Relaxed point defects in Na2BaTa2O7 (I4/mmm)

Each is one defect in a periodic cell, named by the atoms that it adds and removes. Nearby atoms may have rearranged, and its site needn't be the most stable one. Unless it was free, the lattice is the bulk crystal's, which may come from another functional.

One interstitial Ba atom (Ba10Na18O63Ta18, charge +2), loosely relaxed in r2SCAN:
109
Lattice="11.958 0 0 0 11.958 0 5.979 5.979 10.3055" pbc="T T T"
Ba 11.949 0.01 0
Ba 11.948 3.975 -0.001
Ba 7.983 7.97 0.044
Ba 11.948 7.967 0.043
O 9.967 6.014 0.074
O 9.967 9.928 0.078
O 3.987 1.991 2.008
O 7.959 1.992 2.029
O 11.973 1.991 2.031
O 1.996 3.973 2.018
O 5.977 3.971 2.01
O 9.967 3.964 1.967
O 3.988 5.957 1.953
O 3.988 9.985 1.957
O 1.996 11.968 2.02
O 5.977 11.969 2.014
O 9.966 11.977 1.975
O 7.965 5.959 2.063
O 11.969 5.963 2.068
O 2.003 7.971 2.056
O 5.973 7.971 2.069
O 7.965 9.982 2.066
O 11.968 9.979 2.067
Ta 2.008 1.991 2.212
Ta 5.967 1.992 2.208
Ta 9.966 1.992 2.183
Ta 2.009 5.95 2.162
Ta 5.968 5.949 2.162
Ta 9.967 5.939 2.179
Ta 2.009 9.99 2.164
Ta 5.968 9.992 2.165
Ta 9.966 9.999 2.184
O 9.966 7.97 2.279
Na 7.906 3.883 3.993
Na 12.029 3.883 3.991
Na 4 4.071 4.04
O 9.964 5.681 4.035
O 5.87 5.954 4.014
O 14.067 5.98 4.013
Na 3.956 7.971 4.008
O 5.871 9.983 4.016
O 14.064 9.961 4.015
O 9.968 10.25 4.041
Na 3.997 11.864 4.037
Na 12.029 12.044 3.991
Na 7.91 12.052 3.995
O 5.995 13.953 4.029
O 9.962 13.961 4.026
O 13.936 13.952 4.031
Na 6.899 7.97 4.226
Na 12.964 7.97 4.188
Ba 9.949 7.962 5.148
Na 9.964 4.926 6.091
Na 9.968 10.977 6.11
O 7.96 3.873 6.287
O 11.972 3.872 6.286
O 3.988 4.007 6.271
Na 5.879 5.885 6.309
Na 14.047 5.904 6.302
O 4.004 7.967 6.273
O 7.674 7.969 6.269
O 12.239 7.971 6.258
Na 5.882 10.038 6.313
Na 14.042 10.031 6.305
O 3.986 11.936 6.269
O 7.973 12.067 6.288
O 11.963 12.067 6.287
Na 6.073 13.944 6.261
Na 9.966 13.933 6.292
Na 13.85 13.945 6.261
O 9.965 7.971 8.023
Ta 7.934 7.969 8.124
Ta 11.995 7.97 8.116
Ta 15.948 7.969 8.116
Ta 7.946 11.97 8.14
Ta 11.987 11.97 8.14
Ta 15.945 11.97 8.09
Ta 7.945 15.929 8.138
Ta 11.987 15.93 8.138
Ta 15.944 15.928 8.091
O 7.956 5.968 8.238
O 11.977 5.968 8.233
O 7.959 9.972 8.236
O 11.975 9.972 8.232
O 9.967 11.964 8.242
O 9.967 15.934 8.238
O 15.947 5.964 8.274
O 5.96 7.972 8.339
O 13.973 7.972 8.32
O 15.946 9.976 8.272
O 5.969 11.959 8.281
O 13.964 11.959 8.284
O 7.953 13.95 8.348
O 11.982 13.95 8.346
O 15.946 13.95 8.289
O 5.968 15.939 8.288
O 13.965 15.94 8.287
O 8.01 7.971 10.228
O 11.924 7.971 10.221
Ba 9.968 5.989 10.258
Ba 13.961 5.99 10.301
O 15.942 7.969 10.304
Ba 9.969 9.954 10.259
Ba 13.961 9.952 10.301
O 7.965 11.947 10.303
O 11.968 11.95 10.302
Ba 9.969 13.948 10.304
O 11.967 15.949 10.304
O 7.967 15.951 10.304

One interstitial Ta atom (Ba9Na18O63Ta19, charge +5), loosely relaxed in r2SCAN:
109
Lattice="11.958 0 0 0 11.958 0 5.979 5.979 10.3055" pbc="T T T"
Ba 0.045 7.97 0.016
Ba 7.929 7.971 0.018
O 9.967 5.95 0.135
O 9.966 9.992 0.137
O 3.987 1.991 1.975
O 7.964 1.991 2.049
O 1.996 3.961 2.014
O 5.977 3.961 2.01
O 3.987 5.964 1.996
O 9.967 7.97 1.975
O 3.987 9.974 1.996
O 1.996 11.978 2.013
O 5.977 11.979 2.011
O 11.967 1.991 2.053
O 7.984 5.939 2.096
O 11.948 5.942 2.1
Ta 9.966 5.987 2.061
O 1.991 7.97 2.077
O 5.983 7.97 2.086
O 7.984 10 2.097
Ta 9.965 9.954 2.065
O 11.947 9.998 2.101
O 9.967 4.017 2.201
Ta 2.001 5.958 2.184
Ta 5.975 5.958 2.186
Ta 2 9.981 2.182
Ta 5.974 9.982 2.184
O 9.966 11.923 2.209
Ta 2.011 1.99 2.253
Ta 5.965 1.991 2.253
Ta 9.966 1.992 2.289
Na 3.972 7.976 3.946
Na 7.727 3.854 4.009
Na 12.214 3.856 4.006
Na 3.991 4.095 4.011
O 5.911 5.931 4.032
O 14.021 5.945 4.031
O 5.91 10.008 4.031
O 14.021 9.995 4.03
Na 3.988 11.846 4.009
Na 7.725 12.085 4.01
Na 12.218 12.074 4.007
O 5.997 13.95 4.057
O 13.936 13.948 4.057
O 9.96 13.958 4.105
O 9.959 6.374 4.168
O 9.96 9.559 4.169
Na 6.912 7.97 4.342
Na 12.975 7.97 4.31
Ta 9.958 7.966 5.142
Na 9.965 4.943 5.982
Na 9.967 10.98 5.993
O 8.377 7.968 6.131
O 11.541 7.967 6.127
O 3.987 4.003 6.246
O 3.992 7.974 6.192
O 3.989 11.936 6.245
O 7.932 3.914 6.272
O 11.997 3.912 6.27
Na 5.858 5.708 6.294
Na 14.08 5.722 6.294
Na 5.853 10.224 6.293
Na 14.087 10.208 6.293
O 7.937 12.023 6.272
O 11.993 12.027 6.27
Na 6.093 13.947 6.295
Na 9.969 13.941 6.35
Na 13.835 13.948 6.293
Ta 15.945 7.97 8.008
Ta 15.945 11.972 8.05
O 6.014 7.97 8.094
O 13.918 7.97 8.088
Ta 7.955 11.961 8.119
Ta 11.978 11.962 8.118
Ta 7.954 15.935 8.119
Ta 11.977 15.935 8.117
Ta 15.944 15.926 8.05
O 7.937 5.988 8.202
O 11.995 5.987 8.199
O 15.944 5.969 8.25
Ta 7.983 7.969 8.24
Ta 11.947 7.969 8.235
O 7.939 9.951 8.201
O 11.993 9.951 8.197
O 9.966 11.953 8.223
O 9.966 15.943 8.219
O 9.966 7.969 8.331
O 15.945 9.971 8.252
O 5.958 11.957 8.289
O 13.975 11.958 8.288
O 7.96 13.948 8.307
O 11.973 13.948 8.306
O 15.945 13.949 8.325
O 5.957 15.94 8.291
O 13.974 15.939 8.289
O 7.944 7.969 10.165
O 11.989 7.969 10.16
Ba 13.98 6.006 10.302
Ba 17.91 6.006 10.304
O 15.945 7.97 10.303
Ba 13.98 9.934 10.302
Ba 17.911 9.933 10.303
Ba 9.966 10.007 10.285
O 7.955 11.938 10.303
O 11.976 11.939 10.303
Ba 9.967 13.948 10.304
O 7.955 15.96 10.304
O 11.975 15.958 10.303
Ba 9.966 17.89 10.285

O in place of one Na atom (Ba9Na17O64Ta18, charge +1, atomic moments summing to 1.7 μB), loosely relaxed in r2SCAN:
108
Lattice="11.958 0 0 0 11.958 0 5.979 5.979 10.3055" pbc="T T T"
O 9.987 1.995 0.004
Ba 8.015 3.949 0.018
Ba 3.955 3.955 0.017
Ba 3.956 8.008 0.022
Ba 8.018 8.007 0.019
O 9.984 9.965 0.006
Ba 3.98 11.955 0.01
Ba 7.988 11.96 0.009
Ba 11.96 11.956 0.048
O 11.968 5.981 1.911
O 3.999 2.016 1.987
O 7.964 2.013 1.991
O 2 3.989 2.019
O 5.984 4.03 1.99
O 9.974 3.99 2.015
O 5.987 7.929 1.997
O 1.999 7.97 2.023
O 9.972 7.969 2.021
O 4 9.944 1.991
O 7.965 9.947 1.988
O 11.962 2.02 2.114
O 4.005 5.981 2.078
O 7.964 5.978 2.064
O 11.963 9.941 2.118
O 2.047 11.96 2.067
O 5.988 11.959 2.058
O 9.923 11.959 2.077
Ta 1.982 1.992 2.249
Ta 5.98 1.994 2.189
Ta 9.977 1.993 2.246
Ta 2.004 5.977 2.196
Ta 9.966 5.98 2.184
Ta 5.981 9.967 2.189
Ta 9.979 9.965 2.246
Ta 1.984 9.969 2.251
Ta 5.984 5.978 2.352
O 10.15 5.974 4.004
O 13.779 5.977 4.013
O 5.99 9.811 4.012
O 5.977 14.109 4.011
Na 4.047 3.753 4.06
Na 7.902 3.761 4.068
Na 11.938 4.216 4.051
O 5.996 5.973 4.147
Na 11.963 7.716 4.053
Na 4.05 8.208 4.061
Na 7.9 8.195 4.062
O 9.759 9.893 4.059
O 14.151 9.913 4.062
Na 3.622 11.965 4.116
Na 8.256 11.952 4.084
O 9.77 14.03 4.059
O 14.148 14.008 4.061
O 11.419 11.966 4.861
O 12.291 11.961 5.72
Na 9.664 5.966 6.185
Na 14.207 5.976 6.208
Na 5.978 10.234 6.207
O 7.743 11.98 6.246
Na 5.97 13.705 6.209
O 11.974 3.899 6.261
O 3.892 4.072 6.276
O 8.076 4.062 6.278
O 3.891 7.886 6.273
O 8.085 7.882 6.274
O 11.968 8.061 6.263
Na 9.95 9.58 6.261
Na 13.952 9.61 6.262
O 4.211 11.965 6.256
Na 9.907 14.273 6.279
Na 13.95 14.32 6.263
Na 5.954 5.97 6.353
O 10.026 11.964 7.992
Ta 11.962 7.947 8.101
Ta 7.967 7.964 8.108
Ta 15.953 7.967 8.108
O 11.97 10.01 8.15
Ta 7.978 11.958 8.068
O 13.923 11.957 8.07
Ta 15.955 11.96 8.08
O 11.974 13.907 8.149
Ta 15.952 15.95 8.112
Ta 7.965 15.951 8.115
Ta 11.957 15.965 8.097
O 11.969 5.979 8.233
O 5.984 7.955 8.218
O 7.995 9.962 8.223
O 15.943 9.961 8.235
O 7.998 13.956 8.239
O 15.941 13.958 8.239
O 5.984 15.96 8.223
O 7.985 5.979 8.307
O 15.951 5.98 8.308
O 9.979 7.989 8.285
O 13.952 7.989 8.285
O 5.99 11.958 8.342
Ta 11.967 11.957 8.325
O 9.978 15.927 8.282
O 13.951 15.931 8.286
O 8.063 11.959 10.234
O 11.95 11.96 10.17
O 15.881 11.957 10.25
O 7.96 7.977 10.297
O 11.963 8.004 10.26
Ba 5.986 9.959 10.294
Ba 5.982 13.96 10.298
O 7.96 15.941 10.301
O 11.965 15.91 10.263

O in place of one Na atom (Ba9Na17O64Ta18, charge -1), loosely relaxed in r2SCAN:
108
Lattice="11.958 0 0 0 11.958 0 5.979 5.979 10.3055" pbc="T T T"
O 2.005 9.941 0.012
Ba 11.972 11.943 0.03
O 7.985 1.966 1.903
O 2.035 3.964 1.947
O 6.002 7.936 1.942
O 4.031 1.978 1.982
O 6.022 3.978 1.974
O 9.982 3.974 1.99
O 4.016 5.938 1.99
O 11.987 5.941 2.022
O 7.988 5.959 1.997
O 2.036 7.943 2.03
O 10.002 7.943 1.954
O 4.023 9.926 1.954
O 7.983 9.92 1.978
O 6.027 11.936 2.009
O 11.973 2.003 2.087
O 11.978 9.904 2.081
O 2.058 11.944 2.072
O 9.944 11.938 2.081
Ta 1.995 1.998 2.202
Ta 5.988 1.984 2.169
Ta 9.976 1.99 2.211
Ta 2.005 5.976 2.165
Ta 5.987 5.97 2.202
Ta 9.963 5.973 2.152
Ta 1.996 9.953 2.208
Ta 5.986 9.964 2.166
Ta 9.967 9.966 2.213
Na 7.909 3.814 4.041
Na 3.738 4.056 4.046
O 13.968 5.804 4.002
O 5.997 5.979 4.015
O 10.082 5.99 3.997
Na 7.894 8.178 4.046
O 9.852 9.705 4.016
O 6.001 9.79 3.993
O 14.197 9.877 4.02
O 6.167 13.987 3.991
O 9.686 14.057 4.008
O 14.184 14.07 4.014
Na 11.942 4.347 4.057
Na 11.592 7.975 4.057
Na 4.063 8.243 4.054
Na 8.026 12.292 4.079
Na 3.308 11.971 4.228
O 11.926 3.856 6.24
Na 5.888 6.014 6.241
Na 9.62 5.977 6.191
Na 13.988 6.299 6.182
O 12.127 7.94 6.23
Na 13.737 9.796 6.198
Na 9.79 10.114 6.2
Na 5.972 10.352 6.167
O 11.257 11.995 6.199
O 12.744 11.98 6.216
Na 5.626 13.962 6.163
Na 10.115 14.108 6.186
Na 13.729 14.164 6.195
O 4.11 3.942 6.257
O 8.034 4.09 6.26
O 3.951 7.837 6.255
O 8.005 7.858 6.256
O 7.965 11.808 6.264
O 4.142 11.992 6.274
Ta 7.968 7.959 8.087
Ta 11.957 7.957 8.068
Ta 15.961 7.969 8.09
O 12.001 9.959 8.148
Ta 7.992 11.959 8.101
Ta 11.978 11.953 8.093
Ta 15.952 11.956 8.113
Ta 7.971 15.939 8.087
Ta 15.956 15.944 8.092
Ta 11.958 15.953 8.08
O 11.996 5.956 8.216
O 5.997 7.907 8.247
O 9.993 7.948 8.206
O 15.99 9.939 8.22
O 7.998 13.94 8.214
O 11.982 13.919 8.209
O 13.973 15.894 8.202
O 8.02 5.959 8.309
O 15.965 5.952 8.27
O 13.978 7.947 8.268
O 7.992 9.924 8.265
O 6.012 11.92 8.298
O 16.009 13.942 8.274
O 6.008 15.944 8.279
O 9.984 15.917 8.268
O 9.946 11.917 8.354
O 14.024 11.94 8.362
O 11.969 7.963 10.226
O 11.98 11.924 10.167
O 11.994 15.92 10.24
Ba 13.976 5.967 10.282
O 7.991 7.934 10.299
O 15.989 7.944 10.283
Ba 5.998 9.945 10.291
Ba 9.982 9.942 10.277
Ba 13.972 9.941 10.274
O 7.972 11.95 10.3
O 16.004 11.925 10.298
Ba 5.998 13.942 10.295
Ba 9.98 13.938 10.28
Ba 13.974 13.944 10.277
O 15.968 15.94 10.297
Ba 9.974 17.926 10.298

O in place of one Na atom (Ba9Na17O64Ta18, charge -3), loosely relaxed in r2SCAN:
108
Lattice="11.958 0 0 0 11.958 0 5.979 5.979 10.3055" pbc="T T T"
O 2.061 2.048 0.005
Ba 4.008 8.043 0.016
Ba 8.063 8.077 0.018
Ba 11.916 8.09 0.039
O 6.104 9.994 0.049
Ba 8.077 11.929 0.039
Ba 11.927 11.939 0.047
Ba 4.014 11.983 0.046
O 1.951 10.025 0.105
O 10.009 4.027 1.822
O 7.983 5.993 1.94
O 9.97 7.917 1.88
O 10.033 12.071 1.912
O 4.038 2.036 2.026
O 7.999 2.078 1.952
O 12.022 2.112 2.019
O 2.098 4.045 1.988
O 5.973 4.035 1.993
O 12.009 6.002 1.996
O 2.017 8.017 2.038
O 4.041 10.005 1.971
O 6.061 12.005 2.02
O 4.031 6.047 2.069
Ta 9.985 6.016 2.104
O 6.02 8.007 2.056
O 2.062 12.011 2.099
Ta 2.009 2.026 2.233
Ta 6.015 2.036 2.175
Ta 9.998 2.006 2.161
Ta 2.021 6.012 2.184
Ta 6.021 6.004 2.212
Ta 6.018 9.981 2.215
Ta 1.944 10.008 2.255
O 8.056 9.963 2.253
O 11.938 10.024 2.306
Ta 9.961 10.053 2.952
O 9.946 2.331 3.963
Na 3.823 3.957 3.996
O 9.977 5.852 3.952
O 6.157 6.01 4.029
O 13.945 6.027 4.027
Na 3.885 8.131 4.039
O 5.854 10.127 4.049
Na 3.957 11.687 4.037
O 6.114 14.012 4.011
O 14.081 14.176 4.044
Na 8.122 3.843 4.08
Na 11.714 3.916 4.058
Na 8.141 7.549 4.116
Na 11.92 7.48 4.12
O 14.281 9.934 4.051
Na 7.512 11.995 4.11
O 10.136 8.783 4.257
O 9.616 11.228 4.316
Na 10.104 12.909 5.662
Na 13.276 10.005 6
Na 9.596 9.786 6.143
O 4.174 4.085 6.173
Na 9.921 5.827 6.217
Na 5.843 5.906 6.233
O 4.168 7.992 6.248
O 4.072 12.057 6.239
Na 13.967 13.582 6.168
Na 5.775 13.921 6.223
O 8.064 4.193 6.283
O 11.884 4.26 6.263
Na 13.883 5.913 6.273
O 12.18 7.869 6.301
O 7.937 7.953 6.302
Na 5.782 9.848 6.258
O 12.152 12.044 6.287
O 7.815 12.158 6.301
Ta 15.956 15.963 8.042
Ta 7.97 7.98 8.137
Ta 11.989 7.971 8.124
Ta 15.959 7.983 8.086
Ta 7.96 12.035 8.111
Ta 11.979 12.006 8.116
Ta 15.964 11.973 8.089
Ta 7.993 15.985 8.089
Ta 11.962 15.983 8.07
O 13.963 16.012 8.115
O 15.979 6.025 8.182
O 10.008 8.031 8.215
O 8.015 10.022 8.222
O 12.017 10.001 8.214
O 16.027 10.004 8.202
O 9.992 12.01 8.162
O 15.989 13.987 8.164
O 6.042 16.002 8.216
O 6.021 8.005 8.329
O 14.006 7.999 8.301
O 6.001 12.029 8.343
O 13.997 12.032 8.289
O 8.01 14.028 8.337
O 11.999 14.019 8.254
O 8.036 6.023 8.366
O 11.993 6.015 8.381
O 9.998 16.023 8.377
O 15.976 15.992 10.032
O 16.001 8.017 10.231
O 15.978 11.985 10.217
O 11.983 8.034 10.286
Ba 6.018 9.996 10.285
Ba 9.99 10.005 10.278
Ba 13.992 9.992 10.263
O 8.044 12.018 10.301
O 11.958 12.014 10.257

O in place of one Na atom (Ba9Na17O64Ta18, charge -2, atomic moments summing to 0.9 μB), loosely relaxed in r2SCAN:
108
Lattice="11.958 0 0 0 11.958 0 5.979 5.979 10.3055" pbc="T T T"
Ba 4.016 0.04 0.021
Ba 8.029 0.014 0.016
O 2.061 2.046 0.025
Ba 8.039 8.057 0.016
Ba 11.96 8.055 0.02
O 6.047 10.018 0.004
O 2.004 10.029 0.05
Ba 11.962 11.967 0.053
O 10.009 4.047 1.915
O 10.007 7.976 1.892
O 9.997 12.045 1.91
O 7.998 2.076 1.964
O 12.005 2.105 2.026
O 6.005 4.04 2.024
O 2.074 4.055 1.993
O 4.032 6.047 2.027
O 7.997 6.04 1.994
O 12.009 6.037 2.037
O 2.045 8.022 2.01
O 6.02 8.021 2.029
O 4.035 10.028 1.965
O 6.04 12.014 2.017
Ta 9.989 2.012 2.149
O 4.03 2.054 2.063
Ta 9.984 6.018 2.143
O 8.022 10.008 2.095
O 2.067 12.015 2.106
Ta 2.007 2.028 2.239
Ta 6.004 2.035 2.195
Ta 2.02 6.018 2.177
Ta 6.007 6.011 2.214
Ta 1.986 10.005 2.225
Ta 6 9.982 2.185
O 11.973 9.998 2.167
Ta 9.977 10.019 2.505
O 10 5.981 3.991
O 6.079 6.068 4.035
O 14.038 6.069 4.025
O 14.252 9.907 4.033
O 5.923 10.122 4.024
O 6.154 13.993 4.029
O 9.928 14.221 3.97
O 14.016 14.227 4.049
Na 8.033 3.688 4.118
Na 11.798 3.759 4.087
Na 3.735 4.011 4.084
Na 8.043 7.601 4.126
Na 11.851 7.606 4.092
Na 3.758 7.969 4.09
O 9.972 8.947 4.111
O 9.798 11.039 4.129
Na 3.986 11.622 4.09
Na 7.601 11.92 4.064
Na 10.158 12.762 5.586
Na 13.27 10.042 5.992
Na 9.95 5.685 6.228
Na 5.858 5.887 6.246
Na 5.987 9.636 6.217
Na 9.584 9.755 6.161
Na 13.929 13.601 6.17
Na 5.68 14 6.229
O 4.145 4.068 6.285
O 7.973 4.219 6.28
O 11.975 4.223 6.269
Na 13.819 5.914 6.271
O 4.204 7.929 6.272
O 12.117 7.976 6.277
O 7.875 8.069 6.317
O 7.994 11.965 6.263
O 12.152 12.029 6.308
O 3.996 12.18 6.251
Ta 11.984 7.996 8.111
Ta 15.965 8 8.098
Ta 7.983 12.011 8.09
Ta 11.99 12.007 8.141
Ta 15.969 11.987 8.085
Ta 7.989 15.977 8.094
Ta 11.974 15.976 8.091
Ta 15.963 15.985 8.142
Ta 7.976 7.987 8.159
O 9.999 8.049 8.216
O 12.025 10.013 8.248
O 16.02 10.017 8.184
O 10.009 12.014 8.222
O 13.979 16.029 8.22
O 8.029 6.037 8.335
O 11.992 6.036 8.323
O 15.994 6.033 8.289
O 14.003 8.008 8.277
O 8.016 10.022 8.293
O 6.015 12.036 8.263
O 14.005 12.036 8.317
O 8.002 14.014 8.264
O 12.017 14.02 8.265
O 16.002 14.009 8.274
O 6.03 16.013 8.298
O 9.996 16.039 8.299
O 6.017 8.029 8.363
O 15.978 16.001 10.24
O 11.975 8.039 10.291
O 15.985 8.057 10.27
Ba 6.015 10.019 10.296
Ba 9.994 10.01 10.298
Ba 13.99 10.006 10.283
O 8.027 12.028 10.296
O 11.983 12.015 10.286
O 16 11.983 10.254
Ba 9.988 14.013 10.293

O in place of one Ba atom (Ba8Na18O64Ta18, charge -2), loosely relaxed in r2SCAN:
108
Lattice="11.958 0 0 0 11.958 0 5.979 5.979 10.3055" pbc="T T T"
O 5.983 2.012 0.016
Ba 4.003 4.002 -0.001
O 2.007 5.976 0.005
O 5.979 5.977 0.017
O 9.985 6.052 0.023
Ba 0.021 8.01 0.007
Ba 3.999 7.963 0.009
Ba 7.958 7.963 0.026
O 6.034 9.965 0.024
Ba 7.987 11.956 0.023
O 9.956 9.772 0.202
O 7.973 2.003 2.032
O 11.962 2.044 2.016
O 9.961 3.999 1.965
O 7.974 5.983 2.036
O 11.964 6 2.04
O 2.005 7.981 2.033
O 3.994 9.959 1.974
O 2.043 11.966 1.995
O 5.986 11.962 2.031
Ta 10.003 1.938 2.108
Ta 1.968 1.973 2.132
O 3.995 2.017 2.068
O 2.016 4 2.082
O 5.97 3.995 2.094
O 3.996 5.971 2.074
O 5.985 7.977 2.053
O 9.943 7.98 2.106
Ta 1.955 10.011 2.132
Ta 5.985 2.001 2.215
Ta 1.997 5.993 2.216
Ta 5.988 5.988 2.243
Ta 9.974 5.966 2.198
O 11.948 9.913 2.21
Ta 5.969 9.973 2.213
O 7.972 9.952 2.17
O 9.9 11.929 2.213
Ta 9.977 9.963 2.417
Na 3.896 3.968 3.938
Na 8.228 3.911 4.035
Na 11.828 3.852 4.041
O 9.954 5.892 4.039
Na 12.051 7.94 4.037
O 14.088 10.023 3.982
Na 3.901 11.897 4.027
Na 7.847 12.064 4.023
Na 12.13 12.084 4.027
O 13.897 13.872 3.988
O 9.993 14.104 3.967
O 6.038 6.047 4.073
O 13.936 6.055 4.05
Na 7.945 7.947 4.068
Na 3.889 8.216 4.052
O 5.873 9.995 4.05
O 6.042 13.881 4.052
O 9.938 9.843 4.225
O 3.922 3.85 6.158
Na 14.144 10.045 6.247
Na 9.833 14.011 6.242
Na 14.01 13.98 6.235
O 8.185 4.006 6.297
O 12.051 3.981 6.293
Na 13.833 5.878 6.278
Na 6.033 5.99 6.304
Na 9.797 5.998 6.283
O 8.013 7.905 6.315
O 11.971 7.898 6.262
O 3.974 8.444 6.279
Na 5.827 9.967 6.294
O 3.952 11.946 6.295
O 7.996 12.013 6.255
O 12.046 12.04 6.257
Na 5.869 13.98 6.28
Na 9.823 9.843 6.42
O 15.927 6.072 7.649
O 6.014 15.786 8.024
Ta 15.962 15.97 7.991
Ta 11.962 7.968 8.09
Ta 15.95 7.954 8.056
Ta 7.98 11.968 8.09
Ta 11.972 11.967 8.084
Ta 15.943 11.971 8.144
Ta 11.963 15.944 8.131
Ta 7.948 15.959 8.137
Ta 7.924 7.936 8.167
O 5.974 8.046 8.229
O 8.004 9.975 8.234
O 11.966 9.972 8.23
O 9.99 11.949 8.246
O 8.008 5.969 8.277
O 11.993 5.979 8.302
O 9.979 7.984 8.267
O 13.955 7.984 8.276
O 5.994 11.997 8.262
O 13.954 11.973 8.311
O 8.056 13.945 8.28
O 11.987 13.958 8.303
O 15.928 13.981 8.27
O 10.015 15.948 8.321
O 14.005 15.975 8.316
O 15.947 10.033 8.387
O 16.324 16.973 9.76
Ba 9.947 5.988 10.299
O 15.887 7.981 10.295
O 8.045 8.054 10.3
Ba 5.98 9.935 10.295
Ba 13.949 9.962 10.304
O 7.99 15.886 10.293

O in place of one Ba atom (Ba8Na18O64Ta18, charge -4), loosely relaxed in r2SCAN:
108
Lattice="11.958 0 0 0 11.958 0 5.979 5.979 10.3055" pbc="T T T"
Ba 3.998 3.97 0.01
O 1.948 5.966 0.033
O 6.031 5.965 0.025
O 9.975 5.974 0.033
Ba 3.998 7.972 0.011
Ba 3.96 11.955 0.02
O 5.968 1.982 0.082
O 2.064 2.057 0.062
O 2.072 9.885 0.07
O 5.96 9.957 0.091
Ba 7.897 11.948 0.099
O 9.957 3.966 1.947
O 7.973 2 2.048
O 11.95 2.027 2.043
O 3.991 5.968 1.967
O 9.955 7.946 2.023
O 7.98 9.917 2.045
O 11.945 9.888 2.029
O 3.994 1.972 2.139
Ta 9.99 1.956 2.144
O 2.008 3.979 2.086
O 5.969 3.981 2.073
O 7.966 5.955 2.083
O 11.967 5.95 2.105
O 2 7.96 2.078
O 5.977 7.955 2.056
O 2.054 11.948 2.072
Ta 1.956 1.986 2.166
Ta 1.99 5.982 2.195
Ta 5.995 5.977 2.188
Ta 9.969 5.973 2.196
O 3.992 9.945 2.172
Ta 1.957 9.988 2.163
Ta 9.991 10 2.155
O 5.978 11.943 2.159
O 9.895 11.948 2.163
Ta 5.971 2.016 2.258
Ta 5.971 9.942 2.258
Na 11.771 3.891 4.039
O 9.948 5.821 4.033
O 5.803 5.98 4.029
O 14.142 5.976 4.037
O 9.99 9.826 4.008
O 13.816 9.996 4.036
Na 3.767 12.049 3.99
O 13.869 13.856 4.035
O 9.978 14.094 3.997
Na 8.226 3.865 4.079
Na 3.985 4.319 4.141
Na 3.993 7.709 4.117
Na 8.076 8.292 4.106
Na 11.949 8.324 4.079
O 6.137 9.883 4.101
Na 7.74 12.022 4.089
Na 12.204 12.018 4.089
O 6.098 13.955 4.102
Na 6.414 5.973 6.18
Na 13.634 5.994 6.228
O 3.99 11.912 6.214
O 3.982 3.893 6.349
O 8.018 4.113 6.319
O 11.976 4.075 6.274
Na 9.917 6.031 6.298
O 8.04 7.801 6.314
O 11.942 7.832 6.27
O 3.98 8.054 6.345
Na 14.295 9.759 6.345
Na 9.95 10.164 6.275
O 8.225 11.965 6.268
O 11.72 11.957 6.27
Na 9.937 13.819 6.286
Na 14.23 14.217 6.344
Na 5.668 9.776 6.364
Na 5.696 14.156 6.365
O 5.186 5.97 8.046
O 14.892 5.972 8.089
Ta 11.989 7.969 8.109
Ta 15.95 11.946 8.064
Ta 8 11.954 8.097
Ta 11.944 11.952 8.094
Ta 11.992 15.937 8.114
Ta 16.03 7.622 8.162
Ta 7.949 7.939 8.167
O 6.044 8.251 8.234
O 6.027 11.945 8.2
O 13.918 11.941 8.208
Ta 7.945 15.969 8.172
Ta 16.029 16.279 8.164
O 11.984 5.969 8.348
O 9.984 7.939 8.334
O 13.901 8.171 8.273
O 8.102 9.971 8.255
O 11.865 9.968 8.258
O 15.953 9.998 8.296
O 8.091 13.929 8.274
O 11.882 13.93 8.275
O 15.949 13.891 8.274
O 6.041 15.649 8.252
O 13.907 15.732 8.294
O 9.986 15.944 8.325
O 8.015 5.969 8.37
O 9.978 11.954 8.414
O 15.9 7.886 10.266
Ba 5.954 9.927 10.261
Ba 13.988 9.944 10.253
Ba 13.993 13.951 10.262
Ba 17.907 13.968 10.267
O 15.904 15.99 10.278
